Relaxed crystal structures

Sc2Mo (P4/nmm), relaxed in r2SCAN:
{"group": "P4/nmm", "origin": 2, "cell": {"a": 3.224, "c": 12.328}, "sites": [["Sc", "2c", 0.25, 0.25, 0.0914], ["Sc", "2c", 0.25, 0.25, 0.7002], ["Mo", "2c", 0.25, 0.25, 0.444]]}

Sc2Mo (P4/nmm), relaxed in PBEsol:
{"group": "P4/nmm", "origin": 2, "cell": {"a": 3.181, "c": 12.105}, "sites": [["Sc", "2c", 0.25, 0.25, 0.0921], ["Sc", "2c", 0.25, 0.25, 0.7031], ["Mo", "2c", 0.25, 0.25, 0.4428]]}

Sc2O (I41/amd), relaxed in r2SCAN:
{"group": "I4_1/amd", "origin": 2, "cell": {"a": 4.369, "c": 9.75}, "sites": [["Sc", "8e", 0, 0.25, 0.1073], ["O", "4a", 0, 0.75, 0.125]]}

Sc2S (P4/nmm), relaxed in r2SCAN:
{"group": "P4/nmm", "origin": 2, "cell": {"a": 3.65, "c": 9.279}, "sites": [["Sc", "2c", 0.25, 0.25, 0.0963], ["Sc", "2c", 0.25, 0.25, 0.6456], ["S", "2c", 0.25, 0.25, 0.3696]]}

Sc2S (Pnma), relaxed in r2SCAN:
{"group": "Pnma", "cell": {"a": 19.211, "b": 3.548, "c": 9.919}, "sites": [["Sc", "4c", 0.0169, 0.25, 0.1176], ["Sc", "4c", 0.1124, 0.25, 0.8417], ["Sc", "4c", 0.159, 0.25, 0.5449], ["Sc", "4c", 0.2579, 0.25, 0.2827], ["Sc", "4c", 0.349, 0.25, 0.5922], ["Sc", "4c", 0.4661, 0.25, 0.8838], ["S", "4c", 0.123, 0.25, 0.2906], ["S", "4c", 0.2404, 0.25, 0.9917], ["S", "4c", 0.4339, 0.25, 0.1429]]}

Sc2Si (Pnma), relaxed in r2SCAN:
{"group": "Pnma", "cell": {"a": 7.121, "b": 4.092, "c": 8.423}, "sites": [["Sc", "4c", 0.0352, 0.25, 0.1685], ["Sc", "4c", 0.1395, 0.25, 0.5631], ["Si", "4c", 0.2481, 0.25, 0.8715]]}

Sc2Mo (P21/m), no spin, relaxed in r2SCAN:
{"group": "P2_1/m", "cell": {"a": 4.856, "b": 4.821, "c": 5.829, "beta": 114.74}, "sites": [["Sc", "2e", 0.075, 0.25, 0.2189], ["Sc", "2e", 0.3756, 0.25, 0.7943], ["Mo", "2e", 0.6763, 0.25, 0.4735]]}

Sc2Mo (I4/mmm), relaxed in PBEsol:
{"group": "I4/mmm", "cell": {"a": 3.296, "c": 11.103}, "sites": [["Mo", "2a", 0, 0, 0], ["Sc", "4e", 0, 0, 0.3599]]}

Sc2N (I41/amd), relaxed in r2SCAN:
{"group": "I4_1/amd", "origin": 2, "cell": {"a": 4.47, "c": 9.592}, "sites": [["Sc", "8e", 0, 0.25, 0.107], ["N", "4a", 0, 0.75, 0.125]]}

Sc2Si (Pnma), relaxed in PBEsol:
{"group": "Pnma", "cell": {"a": 6, "b": 4.246, "c": 8.928}, "sites": [["Sc", "4c", 0.066, 0.25, 0.2024], ["Sc", "4c", 0.1669, 0.25, 0.5457], ["Si", "4c", 0.2117, 0.25, 0.8659]]}
